Relaxed point defects in NbO2 (I41/a)

Each is one defect in a periodic cell, named by the atoms that it adds and removes. Nearby atoms may have rearranged, and its site needn't be the most stable one. Unless it was free, the lattice is the bulk crystal's, which may come from another functional.

One interstitial H atom (HNb16O32, net moment 1 μB), relaxed in r2SCAN with the lattice free:
49
Lattice="-0.0035 -0.0048 5.9826 6.898 -6.8215 -8.9723 6.9468 6.881 8.9643" pbc="T T T"
Nb 8.502 -5.145 -6.132
O 6.585 -5.148 -5.953
O 8.65 -3.774 -4.499
Nb 5.222 -4.998 -4.281
O 6.783 -5.149 -3.038
Nb 8.68 -1.59 -1.687
O 8.642 -3.6 -1.431
O 5.262 -3.234 -1.418
Nb 1.735 -1.628 -1.328
Nb 5.39 -1.669 -0.151
Nb 11.986 -1.616 -0.179
O 3.298 -1.839 0.011
O 7.293 -1.684 0.002
O 10.077 -1.697 0.001
O 8.696 0.176 1.425
O 5.221 -3.072 1.465
O 5.181 -0.326 1.494
O 12.079 -0.267 1.534
O 1.8 0.145 1.546
Nb 8.676 -1.858 1.652
Nb 8.603 1.673 2.789
O 7.115 -1.705 2.939
O 10.214 -1.727 2.942
O 3.157 -1.761 2.98
O 6.692 1.801 3.031
O 10.712 2.036 2.956
O 3.646 1.755 3.051
Nb 5.067 -1.728 3.155
Nb 5.171 1.889 4.349
O 12.035 -0.097 4.355
O 5.192 -0.174 4.491
O 1.783 0.307 4.476
O 8.689 0.335 4.469
O 8.649 3.082 4.489
O 3.817 1.732 5.974
O 6.561 1.687 5.979
O 10.617 1.78 5.99
Nb 8.513 1.723 6.114
Nb 1.894 1.681 6.154
Nb 12.19 1.632 7.277
O 8.622 3.276 7.392
O 5.232 3.641 7.453
Nb 5.151 1.599 7.645
H 10.678 3.008 8.875
O 7.12 5.197 9.024
Nb 8.687 5 10.291
O 5.217 3.812 10.449
O 7.291 5.179 11.923
Nb 5.377 5.157 12.104
